Relaxed structures: amorphous Al89Si11 oxide

A learned potential made each cell by melting and quenching, and DFT then relaxed it at 0 K.

A cell of the glass, with its volume free (Al34O59Si4), relaxed in r2SCAN+rVV10:
97
Lattice="10.195 0 0 0 10.195 0 0 0 10.195" pbc="T T T"
O 3.548 6.388 0.012
Si 5.709 9.886 0.162
O 7.259 9.361 0.336
Al 1.155 1.029 0.434
O 8.185 1.631 0.384
O 4.677 8.7 0.649
O 5.489 1.03 1.003
O 6.641 6.802 1.082
O 9.956 3.631 1.232
O 9.169 8.083 1.227
Al 8.733 10.054 1.196
Al 3.074 9.104 1.337
Al 3.496 3.076 1.387
O 2.154 2.02 1.616
Al 8.883 2.306 1.842
Al 3.156 6.219 1.796
O 0.002 0.922 1.916
O 2.556 4.565 1.946
O 2.47 7.722 2.277
Al 6.134 1.793 2.438
Al 0.872 4.317 2.434
O 4.892 3.204 2.468
O 0.422 6.004 2.537
O 4.71 5.965 2.499
Si 9.559 7.22 2.601
O 2.514 10.08 2.647
O 7.595 3.18 2.651
O 7.912 0.787 2.758
Al 6.422 6.574 2.833
Al 1.43 1.243 3.102
O 8.219 6.558 3.245
O 0.798 2.958 3.626
O 6.4 8.182 3.586
O 9.73 8.423 3.715
O 5.424 0.82 3.79
Al 4.717 4.655 3.764
Al 2.247 8.894 3.991
O 6.386 5.146 4.11
Al 7.541 3.894 4.241
Al 8.029 8.23 4.399
Al 7.976 1.051 4.606
O 3.902 8.795 4.569
O 1.459 0.274 4.695
Al 5.589 9.334 4.717
O 4.166 3.323 4.964
Al 5.191 1.915 5.148
O 6.907 2.459 5.099
O 3.976 5.803 5.053
O 9.016 4.357 5.15
O 7.417 9.741 5.192
O 9.478 1.653 5.311
Al 0.338 3.299 5.341
O 1.892 7.657 5.293
O 1.55 4.651 5.498
Al 3.776 7.492 5.813
O 8.056 7.346 5.913
Al 3.293 4.502 6.045
Al 0.635 0.826 6.113
Al 1.36 6.273 6.132
Al 8.606 5.723 6.176
O 5.474 7.968 6.21
O 4.965 0.563 6.251
O 1.252 2.397 6.689
O 10.075 6.133 7.044
Al 6.715 7.247 7.144
O 7.206 5.46 7.205
O 2.824 6.09 7.227
O 3.659 3.595 7.527
O 3.455 8.728 7.509
O 0.537 9.846 7.473
Si 4.326 10.143 7.589
O 8.333 0.649 7.93
O 2.964 0.803 7.972
Al 2.408 2.462 8.192
O 6.444 2.92 8.479
Al 2.018 9.284 8.465
Si 9.37 9.76 8.457
O 8.89 8.211 8.6
O 8.815 3.55 8.74
O 5.405 0.017 8.782
Al 4.897 3.603 8.847
Al 7.395 4.714 8.804
Al 9.978 6.691 8.756
Al 7.869 2.018 8.897
Al 2.374 6.244 8.927
O 6.348 7.514 8.856
O 1.323 7.668 8.857
O 0.969 5.239 9.312
O 1.063 2.336 9.369
O 5.707 5.046 9.452
O 8.54 5.978 9.562
Al 0.071 3.78 9.695
O 3.648 2.978 9.853
O 9.947 10.14 9.92
Al 5.337 6.694 10.095
Al 7.796 7.592 10.141
O 2.257 9.863 10.157

A cell of the glass, with its volume free (Al34O59Si4), relaxed in r2SCAN+rVV10:
97
Lattice="10.358 0 0 0 10.358 0 0 0 10.358" pbc="T T T"
O 9.822 9.254 0.071
Al 1.051 10.347 0.148
O 6.286 2.464 0.185
O 8.681 1.297 0.448
O 1.729 8.362 0.476
Al 8.074 9.825 0.511
O 2.779 0.581 0.552
O 8.82 6.738 0.748
Si 10.193 7.736 0.675
O 8.287 4.32 0.773
O 3.22 5.776 0.774
Al 2.702 4.138 1.079
Al 5.074 9.503 1.056
O 6.424 5.973 1.313
O 6.649 8.797 1.325
Al 2.806 7.339 1.458
O 3.815 2.907 1.595
Al 5.429 2.265 1.665
O 0.723 0.819 1.775
O 4.3 8.14 1.821
O 4.995 0.576 1.99
Al 2.395 1.627 1.963
O 1.447 3.331 2.036
Al 9.39 1.122 2.064
Al 8.126 5.589 2.052
O 0.025 7.933 2.244
Al 5.914 7.356 2.261
O 8.399 10.097 2.34
O 9.954 5.321 2.919
O 9.06 2.565 3.035
Al 0.127 3.675 3.144
O 2.266 6.863 3.065
O 6.075 2.22 3.384
O 7.459 7.311 3.397
O 7.397 4.727 3.53
Al 0.471 6.823 3.459
O 2.975 1.181 3.591
Al 7.704 9.124 3.647
Al 4.956 0.729 3.795
O 5.113 6.443 3.754
Al 7.549 3.037 3.916
O 5.901 9.442 4.09
Al 3.484 6.764 4.341
Al 6.702 6.043 4.485
O 0.722 3.045 4.721
Al 2.136 1.895 4.982
O 0.098 7.367 4.968
O 8.629 9.674 4.951
O 2.539 5.768 5.395
O 4.672 0.58 5.561
O 7.953 2.876 5.612
O 3.378 3.013 5.588
O 3.828 7.937 5.672
Al 5.107 9.214 5.722
O 6.877 5.867 6.179
Al 10.038 3.275 6.283
Al 8.873 0.129 6.411
Al 2.571 4.335 6.36
O 2.262 0.98 6.504
Al 10.257 7.896 6.542
Al 4.084 1.789 6.71
O 9.287 4.793 6.659
O 9.937 1.575 6.766
O 7.317 0.715 6.897
Si 7.161 2.284 6.928
O 5.603 2.784 7.002
Al 3.033 6.85 6.969
Si 8.191 5.872 7.147
O 1.219 3.608 7.236
O 10.189 9.557 7.164
O 8.794 7.337 7.262
O 1.39 7.414 7.348
O 5.691 8.958 7.278
O 3.534 5.164 7.514
Al 0.931 0.509 7.592
O 7.477 2.848 8.447
O 4.111 1.728 8.537
O 2.01 9.697 8.741
O 7.874 5.523 8.781
O 3.306 7.13 8.84
Si 6.08 8.843 8.805
Al 5.584 2.935 8.927
Al 1.043 3.157 8.944
Al 1.728 7.864 9.031
O 0.903 1.404 9.19
Al 3.423 0.314 9.316
Al 3.581 5.396 9.271
O 5.972 7.345 9.309
O 7.355 9.672 9.294
O 5.214 4.624 9.435
O 9.873 3.754 9.471
O 2.402 3.967 9.706
O 4.804 9.639 9.678
O 0.384 6.68 9.784
Al 9.314 5.397 9.904
Al 6.46 5.832 9.9
Al 8.233 2.847 10.097
